Relaxed crystal structures

Hf3Se2 (I4/mmm), relaxed in optB86b-vdW:
{"group": "I4/mmm", "cell": {"a": 3.547, "c": 16.633}, "sites": [["Hf", "2a", 0, 0, 0], ["Hf", "4e", 0, 0, 0.3923], ["Se", "4e", 0, 0, 0.1717]]}

Hf3HSe2 (Imm2), relaxed in optB86b-vdW:
{"group": "Imm2", "cell": {"a": 3.516, "b": 3.612, "c": 16.397}, "sites": [["Hf", "2a", 0, 0, 0], ["Hf", "2a", 0, 0, 0.3906], ["Hf", "2a", 0, 0, 0.6141], ["Se", "2a", 0, 0, 0.1838], ["Se", "2a", 0, 0, 0.8258], ["H", "2b", 0, 0.5, 0.0521]]}

Nb3Au2 (I4/mmm), relaxed in optB86b-vdW:
{"group": "I4/mmm", "cell": {"a": 3.395, "c": 15.244}, "sites": [["Nb", "2a", 0, 0, 0], ["Nb", "4e", 0, 0, 0.4004], ["Au", "4e", 0, 0, 0.1992]]}

Cu3Au2 (I4/mmm), relaxed in optB86b-vdW:
{"group": "I4/mmm", "cell": {"a": 2.835, "c": 17.514}, "sites": [["Cu", "2a", 0, 0, 0], ["Au", "4e", 0, 0, 0.3962], ["Cu", "4e", 0, 0, 0.2073]]}

Ti2NbAu2 (I4/mmm), relaxed in optB86b-vdW:
{"group": "I4/mmm", "cell": {"a": 3.312, "c": 15.453}, "sites": [["Nb", "2a", 0, 0, 0], ["Ti", "4e", 0, 0, 0.3988], ["Au", "4e", 0, 0, 0.1949]]}

Ta3Au2 (I4/mmm), relaxed in optB86b-vdW:
{"group": "I4/mmm", "cell": {"a": 3.38, "c": 15.322}, "sites": [["Ta", "2a", 0, 0, 0], ["Ta", "4e", 0, 0, 0.3991], ["Au", "4e", 0, 0, 0.1991]]}

Re2Ga3 (I4/mmm), relaxed in optB86b-vdW:
{"group": "I4/mmm", "cell": {"a": 3.196, "c": 14.27}, "sites": [["Ga", "2a", 0, 0, 0], ["Re", "4e", 0, 0, 0.4019], ["Ga", "4e", 0, 0, 0.1973]]}

Re2GaGe2 (I4/mmm), relaxed in optB86b-vdW:
{"group": "I4/mmm", "cell": {"a": 3.205, "c": 14.179}, "sites": [["Ga", "2a", 0, 0, 0], ["Re", "4e", 0, 0, 0.3929], ["Ge", "4e", 0, 0, 0.1952]]}

Cu4Zn (I4/mmm), relaxed in optB86b-vdW:
{"group": "I4/mmm", "cell": {"a": 2.594, "c": 17.932}, "sites": [["Zn", "2a", 0, 0, 0], ["Cu", "4e", 0, 0, 0.3972], ["Cu", "4e", 0, 0, 0.2012]]}

Ta2WAu2 (I4/mmm), relaxed in optB86b-vdW:
{"group": "I4/mmm", "cell": {"a": 3.333, "c": 15.333}, "sites": [["W", "2a", 0, 0, 0], ["Ta", "4e", 0, 0, 0.4012], ["Au", "4e", 0, 0, 0.1986]]}

Ta2ReAu2 (I4/mmm), relaxed in vdW-DF-cx:
{"group": "I4/mmm", "cell": {"a": 3.296, "c": 15.229}, "sites": [["Re", "2a", 0, 0, 0], ["Ta", "4e", 0, 0, 0.4022], ["Au", "4e", 0, 0, 0.1992]]}

NbMo2Au2 (I4/mmm), relaxed in vdW-DF-cx:
{"group": "I4/mmm", "cell": {"a": 3.311, "c": 14.966}, "sites": [["Nb", "2a", 0, 0, 0], ["Mo", "4e", 0, 0, 0.4034], ["Au", "4e", 0, 0, 0.1984]]}

Nb2MoAu2 (I4/mmm), relaxed in optB86b-vdW:
{"group": "I4/mmm", "cell": {"a": 3.339, "c": 15.292}, "sites": [["Mo", "2a", 0, 0, 0], ["Nb", "4e", 0, 0, 0.4022], ["Au", "4e", 0, 0, 0.1984]]}
